Relaxed structures: In0.1875Al0.8125N/Al0.5Ga0.5N on GaN(0001)

Each layer is strained to the substrate's lattice, and an alloy is one quasirandom cell.

A superlattice of the two layers (Al32Ga12In4N48), relaxed in r2SCAN:
96
Lattice="6.364 0 0 -3.182 5.5114 0 0 0 30.5425" pbc="T T T"
N 3.177 1.686 0.623
N -1.461 4.671 0.675
N 1.46 4.666 0.679
N 0.002 1.837 0.762
Al 1.607 0.916 1.313
Al 4.754 0.916 1.305
Al -0.001 3.687 1.315
In 3.183 3.665 1.307
N 1.598 0.924 3.24
N 4.763 0.925 3.236
N -0.002 3.683 3.228
N 3.181 3.677 3.432
Al -0.002 1.848 3.817
Al 3.181 1.832 3.882
Al -1.577 4.602 3.859
Al 1.574 4.602 3.856
N -0.001 1.855 5.731
N -1.58 4.597 5.742
N 1.578 4.597 5.74
N 3.181 1.844 5.781
Al 1.583 0.911 6.303
Al 4.779 0.911 6.303
Al -0.001 3.697 6.332
Al 3.181 3.707 6.325
N 1.575 0.784 8.156
N 4.789 0.784 8.156
N 0 3.809 8.235
N 3.182 3.826 8.268
In 3.182 1.828 8.937
Al -1.572 4.616 8.881
Al 1.572 4.616 8.883
In 0 1.844 8.99
N -1.46 4.681 10.819
N 1.462 4.681 10.822
N 3.183 1.699 11.075
N 0 1.84 11.151
Al 1.603 0.892 11.621
Al 4.763 0.893 11.624
Al 0 3.719 11.562
In 3.184 3.726 11.577
N 1.592 0.889 13.53
N 4.773 0.892 13.537
N -0.001 3.694 13.497
N 3.185 3.676 13.711
Al 0.003 1.835 14.08
Al 3.18 1.81 14.129
Al -1.575 4.593 14.168
Al 1.577 4.59 14.162
N 3.147 1.837 16.02
N 0.036 1.855 15.997
N 1.579 4.551 16.045
N -1.58 4.591 16.06
Al 1.592 0.916 16.617
Ga 4.772 0.918 16.628
Al -0.001 3.665 16.622
Al 3.181 3.661 16.596
N 1.625 0.934 18.519
N 3.181 3.626 18.504
N 0 3.667 18.511
N 4.739 0.932 18.583
Al 3.174 1.839 19.149
Ga -1.598 4.586 19.14
Ga 0.008 1.832 19.156
Ga 1.598 4.577 19.157
N 0.004 1.834 21.106
N 3.176 1.877 21.06
N -1.628 4.572 21.106
N 1.626 4.567 21.127
Ga 1.599 0.915 21.722
Ga 4.763 0.922 21.712
Ga -0.006 3.675 21.724
Al 3.186 3.664 21.711
N 3.223 3.647 23.616
N 1.596 0.913 23.695
N 4.771 0.957 23.68
N -0.037 3.654 23.684
Al 0.005 1.834 24.244
Al 3.18 1.843 24.246
Ga 1.603 4.583 24.247
Al -1.598 4.587 24.253
N 0.037 1.853 26.136
N 3.147 1.863 26.142
N 1.6 4.549 26.204
N -1.599 4.589 26.165
Al 1.591 0.92 26.73
Ga 4.777 0.928 26.746
Al -0.006 3.664 26.731
Al 3.189 3.665 26.772
N 1.618 0.943 28.631
N -0.003 3.659 28.619
N 4.749 0.945 28.696
N 3.185 3.629 28.687
Ga 0.009 1.836 29.31
Al 3.175 1.812 29.276
Ga -1.569 4.606 29.267
Ga 1.57 4.597 29.272
